Relaxed structures: amorphous SiO2/HfO2 with an oxide layer of 75% Ba and 25% In

Each slab has the added oxide between SiO2 below and HfO2 above. Learned potentials melted, quenched and relaxed it. DFT then relaxed only its middle, for up to 12 steps.

A slab (Ba6Hf24In2O105Si24), relaxed in r2SCAN:
161
Lattice="10.5 0 0 0 10.5 0 0 0 29" pbc="T T F"
O 7.792 6.409 5.054
O 9.318 0.576 5.168
O 4.4 3.028 5.244
O 6.5 4.325 5.207
O 5.131 6.697 5.162
O 0.735 9.336 5.191
O 9.634 3.344 5.338
O 1.735 3.892 5.429
O 7.236 1.981 5.493
O 10.344 5.91 5.545
O 2.828 7.731 5.451
Si 6.416 5.857 5.628
Si 8.843 1.992 5.828
Si 5.953 2.95 5.809
O 9.013 8.357 5.807
Si 0.259 4.372 5.948
Si 9.833 9.723 5.904
Si 9.035 6.769 6.009
Si 2.049 9.017 6.049
Si 3.193 3.701 6.157
O 2.794 10.474 6.156
Si 3.943 6.858 6.264
O 3.531 5.275 6.638
O 3.059 2.506 7.279
O 6.294 5.914 7.258
O 9.304 1.963 7.397
O 5.747 2.725 7.398
Si 2.815 0.906 7.509
O 4.352 7.884 7.501
O 1.593 8.544 7.531
O 9.842 10.011 7.504
O 0.318 4.396 7.576
O 8.743 6.346 7.582
Si 10.226 0.905 8.231
O 1.346 0.961 8.2
O 3.918 0.04 8.394
Si 7.461 5.685 8.36
O 7.516 4.09 8.677
Si 4.161 8.925 8.753
Si 6.273 3.072 8.896
O 1.388 6.293 8.996
Si 1.502 7.909 9.024
Si 0.414 4.984 9.067
O 7.257 6.775 9.543
O 9.744 0.902 9.741
O 6.759 1.711 9.664
O 2.925 8.362 9.67
O 5.466 8.713 9.653
O 9.507 5.394 9.793
O 5.321 3.934 9.907
O 0.336 8.454 9.991
O 1.012 3.851 10.051
Si 6.134 7.472 10.478
O 5.215 6.205 10.887
Si 9.815 0.897 11.335
Si 6.87 1.587 11.291
Si 9.028 5.569 11.349
Si 5.868 4.614 11.383
O 7.479 5.135 11.645
Si 10.413 8.351 11.574
Si 0.782 3.58 11.666
O 9.294 7.133 11.745
O 0.453 1.954 11.799
O 6.658 8.233 11.816
O 6.031 0.349 11.917
O 8.386 1.46 11.873
O 6.264 2.924 11.912
O 9.859 9.879 11.91
O 9.994 4.509 12.146
O 2.098 3.943 12.45
Ba 3.114 6.537 12.641
O 1.026 8.032 12.646
Si 5.871 9.371 12.709
Ba 3.813 2.148 12.794
O 5.034 4.726 12.809
O 4.306 9.121 12.896
O 6.629 9.498 14.156
In 6.407 5.194 14.319
Ba 8.247 1.014 14.774
O 0.188 1.5 14.807
O 8.201 6.09 15.022
O 5.4 6.86 15.025
Ba 10.47 7.746 15.032
O 6.357 3.269 15.069
O 2.215 6.664 15.154
O 3.706 1.64 15.315
Ba 3.918 8.99 15.436
In 7.118 7.819 15.617
O 1.736 3.806 15.943
Hf 1.568 1.782 16.05
O 8.433 9.32 16.274
Hf 5.036 2.669 16.437
O 1.789 10.169 16.523
Hf 2.308 5.509 16.723
Ba 9.129 4.186 16.899
O 4.21 4.353 17.111
O 0.46 5.884 17.516
O 0.328 2.24 17.607
O 6.722 2.277 17.573
O 3.013 7.484 17.576
O 7.138 7.447 17.787
O 3.718 1.977 18.012
O 10.375 8.358 18.105
Hf 1.775 9.127 18.182
Hf 8.317 9.186 18.297
O 9.126 0.415 18.947
O 3.694 9.53 18.919
O 6.688 10.22 18.853
O 2.596 5.333 19.039
Hf 3.863 3.839 19.121
O 8.771 5.481 19.152
Hf 10.389 6.698 19.312
O 1.515 0.189 19.45
Hf 7.2 1.516 19.364
Hf 0.101 1.695 19.449
O 5.25 5.345 19.414
Hf 3.719 7.068 19.437
Hf 6.991 6.442 19.512
Hf 3.463 0.834 19.62
O 5.272 2.41 20.007
O 2.112 2.662 19.985
O 8.866 2.696 19.973
O 1.788 7.762 19.957
O 5.488 7.824 20.039
O 8.715 7.907 19.959
O 0.124 1.382 21.625
O 3.622 1.383 21.625
O 7.123 1.384 21.627
O 0.124 6.633 21.617
O 3.625 6.634 21.617
O 7.126 6.634 21.619
O 0.125 3.909 21.815
O 3.621 3.909 21.812
O 7.123 3.91 21.815
O 0.124 9.161 21.815
O 3.629 9.162 21.814
O 7.128 9.163 21.811
Hf 1.873 2.792 22.107
Hf 5.372 2.794 22.105
Hf 8.873 2.794 22.106
Hf 1.877 8.046 22.098
Hf 5.377 8.046 22.098
Hf 8.875 8.045 22.101
Hf 0.125 0.129 23.209
Hf 3.627 0.129 23.208
Hf 7.126 0.13 23.209
Hf 0.126 5.381 23.203
Hf 3.623 5.382 23.201
Hf 7.124 5.382 23.203
O 1.872 1.422 23.583
O 5.37 1.426 23.581
O 8.876 1.424 23.581
O 1.875 4.232 23.632
O 5.372 4.236 23.627
O 8.873 4.234 23.63
O 1.873 6.674 23.57
O 5.375 6.677 23.572
O 8.877 6.675 23.575
O 1.877 9.48 23.628
O 5.379 9.483 23.63
O 8.873 9.481 23.633

A slab (Ba6Hf24In2O105Si24), relaxed in r2SCAN:
161
Lattice="10.5 0 0 0 10.5 0 0 0 30" pbc="T T F"
O 3.676 7.601 5.428
O 5.307 5.463 5.644
O 3.082 10.198 5.562
O 2.122 2.226 5.725
O 2.661 4.949 5.719
O 0.123 4.007 5.92
O 5.762 9.239 5.935
Si 3.829 6.07 6.026
Si 4.127 9.036 6.107
O 0.396 0.261 6.153
O 7.866 4.524 6.177
O 7.292 7.121 6.169
O 8.358 9.813 6.232
Si 1.979 0.696 6.301
O 8.884 2.026 6.278
Si 1.704 3.715 6.282
Si 6.698 5.622 6.524
Si 9.169 3.607 6.602
Si 7.172 8.71 6.601
Si 9.377 0.523 6.731
O 3.804 6.419 7.608
O 4.008 9.13 7.724
O 2.336 0.606 7.896
O 1.901 3.538 7.884
O 6.119 5.39 8.076
O 9.402 3.874 8.188
O 7.287 8.563 8.235
O 9.405 0.626 8.357
O 8.967 6.445 8.471
Si 3.455 10.267 8.72
Si 4.685 5.792 8.799
Si 9.754 5.168 9.092
O 0.86 5.498 9.145
Si 8.414 7.812 9.146
O 4.608 0.813 9.242
Si 2.018 4.313 9.273
O 9.749 8.746 9.358
O 3.584 4.785 9.529
O 5.008 6.984 9.806
Si 9.701 10.354 9.764
O 2.871 9.648 10.11
O 0.499 0.681 10.235
O 6.052 9.453 10.26
O 1.479 3.314 10.405
O 7.581 7.426 10.466
Si 5.533 0.456 10.58
O 9.174 5.031 10.62
Si 6.027 7.902 10.641
O 6.612 1.566 11.025
O 8.723 10.23 11.046
Si 1.074 1.904 11.142
O 2.494 1.361 11.642
Si 3.047 10.343 11.618
O 4.625 0.139 11.884
Si 8.705 4.885 12.191
O 5.589 7.541 12.154
O 0.062 2.21 12.322
O 7.91 3.486 12.35
Si 7.085 2.059 12.571
Ba 1.007 7.519 12.565
Si 8.666 9.985 12.684
O 7.73 6.079 12.822
O 2.529 9.401 12.75
O 10.058 5.091 13.084
O 7.588 8.792 13.105
O 8.072 0.903 13.203
Si 6.796 7.376 13.248
O 10.03 9.498 13.338
O 5.873 2.251 13.548
In 0.467 3.404 13.875
Ba 4.923 4.342 14.347
O 6.054 7.157 14.636
O 2.362 3.205 14.675
Ba 4.321 9.492 14.686
O 2.046 7.63 14.784
O 9.751 3.226 15.536
O 2.697 0.751 15.661
Ba 0.505 10.065 15.725
Ba 9.019 6.481 15.887
Si 2.669 2.298 16.023
O 3.928 5.64 16.244
O 6.854 5.076 16.267
O 0.885 5.184 16.293
Hf 2.323 6.822 16.533
Si 0.218 3.788 16.704
O 3.948 2.835 16.844
Hf 5.68 6.564 16.793
O 3.995 8.135 16.881
O 1.317 2.578 17.047
O 0.496 7.94 16.987
O 7.282 7.931 16.962
Ba 7.287 2.98 17.834
O 9.883 3.827 18.115
O 5.522 4.636 18.679
O 9.17 6.827 18.729
O 2.252 7.091 18.712
O 5.738 7.077 18.788
O 9.243 9.499 18.776
O 1.976 9.663 18.751
O 5.905 9.667 18.825
Hf 4.007 3.362 18.861
O 2.243 4.513 18.906
Hf 7.487 8.244 18.93
Hf 0.423 8.14 18.995
In 3.998 8.515 18.974
O 5.237 1.922 19.315
Hf 0.848 3.106 19.384
O 2.584 2.035 19.647
O 7.724 1.402 19.899
O 0.224 1.398 20.142
Hf 5.938 0.421 20.336
Hf 2.065 0.247 20.373
Hf 9.151 0.187 20.413
Hf 5.743 5.724 20.391
Hf 2.362 5.885 20.422
Hf 9.095 5.729 20.457
O 0.481 6.771 20.556
O 7.468 6.935 20.604
O 4.023 6.978 20.632
O 4.001 4.367 20.841
O 7.533 4.411 20.769
O 3.957 9.913 20.754
O 0.326 4.243 20.872
O 0.456 9.458 20.878
O 7.493 9.515 20.894
O 2.214 0.248 22.52
O 5.714 0.251 22.514
O 9.205 0.25 22.516
O 2.216 5.5 22.524
O 5.718 5.503 22.526
O 9.207 5.501 22.528
O 2.219 2.971 22.713
O 5.715 2.974 22.718
O 9.214 2.974 22.716
O 2.217 8.221 22.715
O 5.72 8.22 22.719
O 9.216 8.22 22.716
Hf 0.467 4.088 23.005
Hf 3.967 4.087 23.006
Hf 7.465 4.091 23.009
Hf 0.466 9.336 23.001
Hf 3.969 9.335 23
Hf 7.467 9.337 23
Hf 2.216 1.498 24.103
Hf 5.715 1.497 24.103
Hf 9.213 1.5 24.102
Hf 5.719 6.75 24.112
Hf 2.218 6.75 24.108
Hf 9.216 6.751 24.112
O 0.459 0.203 24.472
O 3.968 0.201 24.473
O 7.462 0.204 24.474
O 0.467 2.644 24.525
O 3.964 2.643 24.532
O 7.465 2.646 24.532
O 0.468 5.454 24.479
O 3.967 5.453 24.482
O 7.464 5.454 24.49
O 0.467 7.896 24.53
O 3.967 7.895 24.53
O 7.469 7.899 24.534

A slab (Ba6Hf24In2O105Si24), relaxed in r2SCAN:
161
Lattice="10.5 0 0 0 10.5 0 0 0 30" pbc="T T F"
O 2.317 4.683 5.476
O 10.159 4.002 5.638
O 4.77 3.497 5.669
O 4.715 6.122 5.747
O 7.372 3.883 6.028
Si 3.841 4.795 6.068
O 1.594 2.268 6.25
Si 1.159 3.825 6.264
O 6.919 7.622 6.28
O 6.469 1.469 6.502
O 2.811 0.039 6.622
Si 6.066 3.047 6.552
Si 8.874 3.632 6.59
O 8.157 9.908 6.623
Si 5.41 7.195 6.756
O 4.389 8.449 6.824
O 8.982 2.022 6.883
O 9.612 7.793 7.037
Si 7.846 0.887 7.179
Si 8.081 8.376 7.164
Si 2.26 1.358 7.398
Si 3.17 9.232 7.515
O 3.602 4.779 7.667
O 1.856 8.238 7.682
O 1.033 4.197 7.851
O 8.996 4.578 7.912
O 5.712 3.369 8.124
O 3.384 2.216 8.211
Si 0.318 7.854 8.158
O 5.585 6.609 8.271
O 1.217 0.791 8.501
Si 4.162 3.597 8.61
O 7.567 8.204 8.723
O 7.768 0.681 8.764
Si 10.361 4.846 8.765
O 0.245 6.421 8.931
O 3.718 9.927 8.892
O 10.392 9.069 9.134
Si 6.335 7.459 9.413
Si 0.424 0.024 9.633
O 10.377 3.91 10.095
O 9.745 0.94 10.182
O 4.038 3.895 10.164
O 5.545 8.611 10.173
Si 8.136 1.042 10.287
Si 4.632 9.942 10.252
O 5.231 0.857 10.513
O 6.823 6.38 10.518
O 8.074 2.572 10.891
O 1.324 10.494 10.967
Si 9.354 3.54 11.319
O 7.723 10.329 11.323
O 8.77 5.036 11.544
Ba 3.261 1.976 11.641
O 8.81 7.783 11.632
O 3.761 9.638 11.609
Si 7.97 6.381 11.652
Ba 4.83 5.128 12.316
Si 8.441 9.258 12.273
O 3.701 7.198 12.475
Si 0.92 10.2 12.531
O 10.142 2.973 12.613
Si 3.234 8.642 12.733
O 1.572 8.719 12.717
O 9.819 9.892 12.843
O 7.187 6.314 13.066
O 1.596 0.803 13.415
O 7.471 8.875 13.56
O 3.558 9.234 14.217
Si 10.102 3.266 14.295
O 4.389 3.542 14.293
O 9.433 4.734 14.302
Si 7.057 7.406 14.278
Ba 0.145 7.267 14.41
O 5.569 7.278 14.785
O 1.112 3.376 15.01
O 9.262 2.176 15.142
O 2.472 6.722 15.316
O 8.122 7.158 15.444
Ba 2.825 0.885 15.67
Si 5.082 3.788 15.726
Hf 3.997 7.895 15.724
O 6.424 4.69 15.869
Ba 8.203 10.464 15.9
In 8.448 5.224 16.041
In 1.943 4.947 16.151
O 10.473 9.271 16.157
O 5.189 2.288 16.427
O 10.498 5.842 16.575
O 4.762 9.533 16.617
O 4.056 4.678 16.749
Ba 10.381 2.226 17.602
O 4.096 7.336 17.763
O 1.68 0.195 17.992
O 8.852 4.455 17.982
Hf 0.318 9.11 18.043
O 6.773 0.401 18.119
O 1.383 4.254 18.146
O 6.578 7.27 18.208
O 1.43 7.358 18.249
Hf 5.274 5.645 18.31
Hf 5.418 1.978 18.406
O 6.238 3.865 18.458
Hf 5.323 9.058 18.496
O 9.349 10.368 18.539
Hf 10.433 5.843 18.606
O 9.39 7.664 18.677
O 4.376 0.317 18.969
O 3.624 2.588 19.052
O 3.783 5.492 19.641
O 8.958 2.278 19.723
Hf 7.851 3.933 19.75
Hf 2.546 0.448 19.761
Hf 7.953 0.536 19.791
Hf 2.42 3.904 19.808
Hf 7.817 7.238 19.834
Hf 2.715 7.323 19.764
O 4.126 8.655 20.034
O 9.042 5.588 20.167
O 6.464 5.678 20.219
O 6.905 9.131 20.155
O 1.414 9.188 20.2
O 1.402 2.109 20.271
O 6.483 2.054 20.256
O 1.271 5.695 20.298
O 2.485 0.377 21.912
O 7.736 0.37 21.92
O 2.483 3.879 21.916
O 7.734 3.876 21.92
O 2.479 7.386 21.914
O 7.731 7.375 21.919
O 5.211 0.377 22.113
O 10.46 0.378 22.107
O 5.21 3.877 22.114
O 10.458 3.879 22.108
O 5.206 7.377 22.111
O 10.454 7.379 22.108
Hf 1.076 2.128 22.397
Hf 6.326 2.126 22.406
Hf 1.072 5.631 22.399
Hf 6.323 5.629 22.404
Hf 1.075 9.129 22.396
Hf 6.324 9.127 22.404
Hf 3.738 0.376 23.498
Hf 8.993 0.374 23.5
Hf 3.739 3.876 23.5
Hf 8.99 3.876 23.501
Hf 3.735 7.378 23.499
Hf 8.988 7.377 23.5
O 2.447 2.129 23.869
O 4.887 2.126 23.926
O 7.699 2.129 23.875
O 10.139 2.126 23.921
O 2.443 5.633 23.87
O 4.884 5.628 23.927
O 7.697 5.629 23.874
O 10.137 5.628 23.923
O 2.446 9.133 23.87
O 4.886 9.125 23.926
O 7.697 9.126 23.877
O 10.139 9.127 23.923

A slab (Ba6Hf24In2O105Si24), relaxed in r2SCAN:
161
Lattice="10.5 0 0 0 10.5 0 0 0 29" pbc="T T F"
O 1.498 8.148 5.028
O 9.318 9.075 5.13
O 4.139 8.991 5.158
O 3.448 6.298 5.448
O 6.758 9.815 5.397
Si 2.994 7.885 5.631
Si 0.307 8.926 5.819
O 0.81 10.486 5.922
Si 5.265 9.789 6.084
Si 8.231 9.89 6.056
O 5.073 0.924 6.258
O 8.931 0.849 6.447
O 4.364 3.748 6.488
O 0.397 2.699 6.7
Si 3.603 5.219 6.708
Si 0.012 1.104 6.811
Si 4.455 2.186 7.095
O 2.082 4.79 7.139
O 2.825 8.132 7.239
O 10.45 8.149 7.237
O 2.952 1.601 7.294
O 5.263 8.869 7.461
O 8.076 9.159 7.489
Si 1.056 3.74 7.809
O 4.382 6.175 7.816
O 8.307 6.559 7.908
Si 4.171 7.804 8.097
Si 9.045 8.014 8.067
O 0.596 0.721 8.309
O 5.297 2.321 8.494
Si 2.056 1.378 8.627
O 6.665 4.502 8.609
O 10.365 4.466 8.615
O 1.801 2.921 9.041
Si 7.367 5.882 9.087
Si 6.563 3.003 9.303
O 7.701 1.924 9.383
O 2.826 0.378 9.628
O 3.863 8.364 9.604
O 9.332 8.463 9.597
O 6.43 6.994 9.722
Si 10.031 5.002 10.103
Ba 7.05 10.063 10.222
O 8.464 5.383 10.257
O 0.394 6.4 10.253
O 1.396 8.77 10.44
Si 2.868 9.433 10.363
Si 10.493 7.962 10.624
O 6.063 3.376 10.847
O 10.462 3.983 11.283
O 3.511 9.718 11.817
O 10.005 8.017 12.114
Si 5.711 2.598 12.214
Ba 6.201 6.363 12.188
O 3.841 5.333 12.334
O 6.31 1.125 12.353
O 4.077 2.627 12.368
O 6.94 8.741 12.687
Si 0.265 3.483 12.807
Ba 1.66 6.626 12.778
O 0.241 1.894 13.007
Si 3.425 3.964 13.019
O 1.796 3.957 13.131
O 6.296 3.574 13.436
Si 3.095 9.659 13.432
O 1.533 10.1 13.495
O 9.736 4.304 13.762
O 3.404 8.147 13.838
In 6.012 10.102 13.819
Si 0.722 0.851 14.21
O 4.05 0.22 14.266
Ba 9.053 8.489 14.374
O 3.998 4.003 14.566
O 9.894 0.274 14.867
Si 5.616 4.003 14.87
O 0.468 6.207 15.063
O 1.741 1.565 15.244
Si 9.761 5.161 15.209
O 5.966 5.515 15.29
O 8.346 6.058 15.343
O 6.795 9.936 15.691
Ba 3.354 6.598 15.918
O 6.097 3.05 16.064
Ba 8.255 1.583 16.226
Hf 3.369 1.018 16.29
O 9.634 3.98 16.319
O 2.879 9.43 16.386
Si 7.096 6.327 16.462
O 5.909 7.497 16.533
O 3.664 3.039 16.998
O 5.082 0.602 17.509
O 8.185 7.374 17.541
Hf 6.07 9.238 17.567
O 7.061 5.205 17.704
Hf 5.587 3.653 18.022
O 1.156 5.113 18.03
O 0.661 7.726 17.99
O 0.367 10.154 18.043
O 2.539 0.834 18.126
O 4.223 5.396 18.179
Hf 2.217 9.138 18.199
O 7.84 10.089 18.16
In 9.975 3.802 18.329
Hf 9.443 8.749 18.486
Hf 2.695 3.854 18.601
O 4.288 8.968 18.66
O 9.444 1.868 18.785
O 6.977 2.511 18.769
O 1.195 2.809 19.332
O 4.286 2.692 19.412
O 6.264 7.643 19.423
Hf 4.219 0.678 19.492
Hf 7.682 6.236 19.541
Hf 0.696 0.938 19.565
Hf 0.856 6.397 19.596
O 2.54 7.524 19.601
Hf 7.797 0.974 19.68
Hf 4.447 6.736 19.715
O 9.444 7.461 19.947
O 9.441 4.967 19.95
O 5.998 5.122 20.106
O 6.034 10.496 20.106
O 2.544 5.096 20.21
O 9.496 10.235 20.167
O 2.404 10.254 20.167
O 0.752 0.984 21.768
O 4.237 0.977 21.763
O 7.757 0.979 21.768
O 0.753 6.234 21.763
O 4.253 6.23 21.766
O 7.735 6.232 21.768
O 4.246 3.7 21.95
O 0.747 3.711 21.966
O 7.742 3.706 21.956
O 0.752 8.957 21.955
O 4.25 8.953 21.957
O 7.753 8.957 21.965
Hf 2.5 4.824 22.247
Hf 9.494 4.822 22.248
Hf 2.501 10.074 22.249
Hf 6 10.068 22.247
Hf 5.992 4.826 22.251
Hf 9.503 10.075 22.255
Hf 4.244 2.237 23.344
Hf 7.744 2.24 23.346
Hf 0.752 7.49 23.346
Hf 0.748 2.238 23.352
Hf 4.249 7.486 23.35
Hf 7.748 7.486 23.352
O 2.496 0.946 23.724
O 5.994 0.946 23.71
O 9.502 0.947 23.726
O 2.501 6.197 23.718
O 5.994 6.194 23.729
O 9.497 6.196 23.715
O 2.501 3.388 23.775
O 5.991 3.386 23.775
O 9.49 3.387 23.774
O 2.499 8.638 23.776
O 5.998 8.636 23.777
O 9.504 8.636 23.778

A slab (Ba6Hf24In2O105Si24), relaxed in r2SCAN:
161
Lattice="10.5 0 0 0 10.5 0 0 0 30" pbc="T T F"
O 9.98 6.447 5.37
O 8.835 9.25 5.391
O 1.002 4.284 5.716
O 8.344 1.584 5.798
Si 9.176 7.733 6.009
O 3.7 4.014 6.134
O 8.813 4.104 6.112
O 4.013 0.08 6.172
O 2.123 1.965 6.237
Si 10.143 5.045 6.211
O 7.734 7.048 6.201
O 5.351 8.254 6.165
Si 8.335 0.041 6.32
O 6.27 3.27 6.382
Si 2.203 3.553 6.542
Si 7.845 2.907 6.633
O 1.362 9.98 6.596
O 6.756 10.362 6.659
Si 2.582 0.539 6.824
O 5.545 5.747 6.752
Si 5.262 9.753 6.788
Si 6.294 7.138 6.882
Si 5.084 4.227 6.95
O 10.095 8.07 7.305
O 9.394 0.018 7.575
Si 0.196 9.522 7.661
O 10.331 5.324 7.813
O 1.98 3.914 8.13
O 7.871 2.614 8.248
O 2.798 0.661 8.424
O 6.611 7.559 8.429
O 4.989 9.603 8.375
O 4.756 4.007 8.52
Si 0.583 4.335 8.86
O 10.26 2.956 9.032
O 0.914 9.46 9.11
Si 6.041 8.844 9.384
Si 8.786 2.663 9.551
Si 2.023 10.469 9.727
O 7.407 9.611 9.841
Si 4.57 4.253 10.07
O 8.785 1.219 10.198
O 1.055 4.99 10.277
O 3.704 5.611 10.3
O 8.433 3.978 10.422
O 2.896 9.45 10.584
O 1.224 0.992 10.708
O 5.295 8.721 10.806
O 3.322 3.332 10.858
O 5.911 3.997 10.854
Ba 9.501 6.815 10.959
Si 8.223 10.437 10.983
Si 2.459 4.969 11.189
O 4.313 0.834 11.486
Si 7.333 4.316 11.62
O 9.329 9.417 11.577
Si 4.147 9.646 11.614
O 7.461 5.819 12.037
Si 3.664 2.168 12.139
O 7.543 0.607 12.302
Si 0.876 1.1 12.318
O 9.969 1.884 12.581
O 7.671 3.2 12.729
O 2.391 5.347 12.68
O 2.219 1.887 12.842
O 4.654 3.034 13.03
Si 8.393 1.815 13.137
O 10.428 7.6 13.068
O 3.984 9.136 13.077
Si 9.99 9.124 13.149
O 0.784 10.189 13.111
Ba 4.437 6.572 13.892
O 8.978 9.401 14.334
O 5.47 1.076 14.51
Si 5.109 2.654 14.604
O 8.253 1.47 14.674
In 6.989 10.179 14.818
O 6.105 3.778 15.156
O 6.368 8.278 15.16
O 3.689 2.723 15.364
Ba 3.177 10.447 15.563
O 1.826 5.477 15.808
Ba 9.661 6.638 15.765
O 3.792 7.85 15.934
Hf 2.601 3.773 16.677
O 1.503 2.047 16.839
O 9.521 4.249 16.961
O 4.106 5.159 17.05
Hf 5.619 8.188 17.076
O 5.493 10.199 17.067
Ba 8.979 1.657 17.153
In 6.026 4.467 17.173
O 6.913 6.344 17.173
Hf 2.624 6.795 17.188
O 1.116 8.061 17.468
O 6.634 2.773 18.187
O 3.635 2.695 18.305
O 1.744 5.051 18.407
O 9.655 6.729 18.531
O 4.024 7.69 18.467
Hf 2.051 1.485 18.732
Hf 10.272 4.585 18.667
O 6.903 8.334 18.694
O 3.39 0.008 18.791
O 0.61 10.459 18.784
Hf 5.323 1.042 18.864
O 0.029 2.593 19.031
O 7.244 0.526 19.091
Hf 7.675 6.45 19.217
Hf 0.198 8.441 19.246
O 6.161 5.083 19.544
O 8.638 4.673 19.832
Hf 7.04 3.361 20.21
Ba 3.727 4.933 20.184
Hf 3.748 8.788 20.2
O 9.279 9.796 20.193
Hf 7.247 9.409 20.338
Hf 10.213 1.069 20.416
O 1.741 7.968 20.408
O 5.283 10.114 20.372
O 5.33 2.353 20.598
O 1.646 1.671 20.745
O 8.317 7.547 20.747
O 8.582 2.119 20.817
O 5.051 7.481 20.837
O 3.393 3.604 22.392
O 6.898 3.609 22.394
O 10.395 3.606 22.388
O 3.408 8.858 22.399
O 6.904 8.86 22.404
O 10.399 8.855 22.401
O 3.399 1.082 22.589
O 6.9 1.085 22.595
O 10.4 1.081 22.583
O 3.399 6.335 22.586
O 6.899 6.335 22.594
O 10.4 6.334 22.587
Hf 1.649 2.199 22.873
Hf 5.149 2.2 22.88
Hf 8.651 2.2 22.876
Hf 1.65 7.45 22.881
Hf 5.151 7.452 22.886
Hf 8.651 7.454 22.887
Hf 3.396 4.864 23.973
Hf 6.898 4.865 23.978
Hf 10.397 4.864 23.971
Hf 3.401 10.116 23.981
Hf 6.901 10.117 23.985
Hf 10.402 10.118 23.979
O 1.646 3.575 24.342
O 5.147 3.575 24.347
O 8.649 3.576 24.345
O 1.648 0.768 24.404
O 5.148 0.767 24.409
O 8.655 0.768 24.406
O 1.648 6.014 24.402
O 5.145 6.014 24.409
O 8.65 6.015 24.406
O 1.653 8.826 24.35
O 5.152 8.828 24.355
O 8.652 8.827 24.358

A slab (Ba6Hf24In2O105Si24), relaxed in r2SCAN:
161
Lattice="10.5 0 0 0 10.5 0 0 0 30" pbc="T T F"
O 6.786 10.088 5.453
O 4.285 0.281 5.646
O 1.712 0.873 5.581
O 9.535 0.22 5.658
O 4.627 8.132 5.712
O 7.779 2.079 6.012
O 3.583 2.873 6.005
O 4.343 5.45 5.96
O 2.183 6.984 6.028
Si 5.308 9.598 6.064
Si 8.001 0.454 6.191
Si 3.167 1.306 6.214
O 9.868 6.897 6.337
Si 0.483 0.132 6.393
Si 3.774 6.914 6.424
O 8.024 4.979 6.604
O 0.832 9.074 6.666
Si 4.42 4.039 6.788
Si 0.841 7.464 6.816
Si 7.532 3.424 6.936
O 5.934 3.531 6.994
Si 8.569 6.41 7.227
O 7.524 7.674 7.469
O 5.565 9.463 7.661
O 7.997 10.326 7.72
O 0.487 0.898 7.84
O 3.092 1.121 7.819
O 3.866 6.94 8.068
Si 7.041 9.083 8.222
O 8.294 2.97 8.288
O 3.903 4.361 8.302
O 1.005 6.893 8.339
O 9.058 6.115 8.737
Si 1.804 0.98 8.784
Si 3.947 5.738 9.175
Si 10.341 6.746 9.435
O 1.667 10.064 9.715
O 10.036 8.333 9.777
O 7.082 8.882 9.773
O 1.758 2.132 9.885
O 6.334 2.653 9.93
Si 7.919 3.058 9.895
O 5.262 6.072 10.124
O 2.81 5.718 10.306
O 0.336 5.577 10.431
O 8.662 1.815 10.635
Si 0.47 9.375 10.602
O 8.247 4.427 10.692
O 5.379 0.231 10.837
Si 5.492 1.882 11.07
O 4.027 2.506 11.059
Si 6.439 9.508 11.088
Si 1.657 5.261 11.315
Si 2.446 2.293 11.37
O 10.176 10.489 11.456
Si 5.493 6.552 11.691
Si 8.8 0.739 11.818
O 1.822 3.744 11.832
O 5.658 8.273 11.768
O 1.052 8.363 11.757
O 7.67 10.078 11.929
O 9.323 6.84 12.03
Si 8.437 5.379 12.063
O 6.93 6.017 12.245
O 2.192 1.218 12.496
O 6.239 2.082 12.463
O 1.377 6.055 12.706
Ba 3.301 9.257 12.721
O 4.391 6.362 12.792
Si 0.237 7.245 12.752
O 9.085 4.585 13.241
O 8.681 1.434 13.299
Si 7.052 1.791 13.856
Ba 0.294 3.068 14.164
O 0.18 7.838 14.22
O 6.531 0.5 14.62
O 7.018 3.189 14.619
Ba 5.962 7.171 14.951
O 3.585 8.377 15.055
In 1.753 7.609 15.679
Ba 8.955 10.224 16.077
Ba 4.425 0.097 16.345
O 1.728 2.438 16.276
O 9.353 2.403 16.487
In 7.53 3.525 16.549
Ba 3.688 4.072 16.496
O 1.638 5.761 16.565
O 0.965 9.238 16.602
O 6.405 5.381 16.831
O 6.507 9.017 16.793
O 5.827 2.323 17.202
Hf 0.464 2.452 17.78
O 10.089 4.334 18.193
O 10.473 0.469 18.301
O 2.685 0.225 18.429
O 0.005 7.474 18.491
O 2.547 7.494 18.482
O 7.865 0.387 18.557
O 2.14 3.849 18.584
Hf 1.043 5.744 18.556
O 7.9 7.345 18.583
Hf 1.21 9.275 18.555
O 7.456 3.824 18.743
Hf 6.731 9.074 18.731
Hf 6.526 5.799 18.818
Hf 6.448 1.882 19.025
O 5.348 0.036 19.181
O 4.642 5.21 19.306
O 5.443 7.618 19.349
O 10.19 2.343 19.918
O 4.773 2.384 19.964
Hf 3.601 0.544 20.115
Hf 9.268 0.506 20.074
Hf 9.079 4.013 20.075
Hf 3.636 7.281 20.075
Hf 9.242 7.491 20.125
Hf 3.368 3.839 20.159
O 10.383 9.274 20.239
O 10.239 5.685 20.319
O 7.747 2.086 20.633
O 2.409 5.69 20.567
O 7.638 5.65 20.58
O 2.77 9.134 20.561
O 7.819 9.148 20.572
O 2.388 2.089 20.67
O 3.676 0.404 22.255
O 8.925 0.401 22.253
O 3.676 3.907 22.256
O 8.927 3.903 22.252
O 3.676 7.405 22.255
O 8.925 7.402 22.253
O 6.397 0.402 22.448
O 6.398 3.902 22.45
O 1.148 7.404 22.45
O 6.397 7.402 22.448
O 1.148 0.405 22.451
O 1.147 3.903 22.451
Hf 2.26 2.154 22.739
Hf 7.51 2.152 22.735
Hf 2.261 5.655 22.739
Hf 7.511 5.652 22.735
Hf 2.262 9.155 22.738
Hf 7.51 9.153 22.736
Hf 4.924 0.402 23.84
Hf 10.174 0.401 23.84
Hf 4.925 3.902 23.84
Hf 10.173 3.902 23.839
Hf 4.924 7.402 23.839
Hf 10.173 7.402 23.838
O 3.627 2.156 24.213
O 8.876 2.155 24.21
O 3.627 5.659 24.215
O 8.877 5.654 24.211
O 3.627 9.155 24.214
O 8.876 9.153 24.211
O 0.819 2.152 24.263
O 6.069 2.152 24.261
O 0.817 5.653 24.261
O 6.069 5.651 24.261
O 0.819 9.153 24.263
O 6.07 9.152 24.259
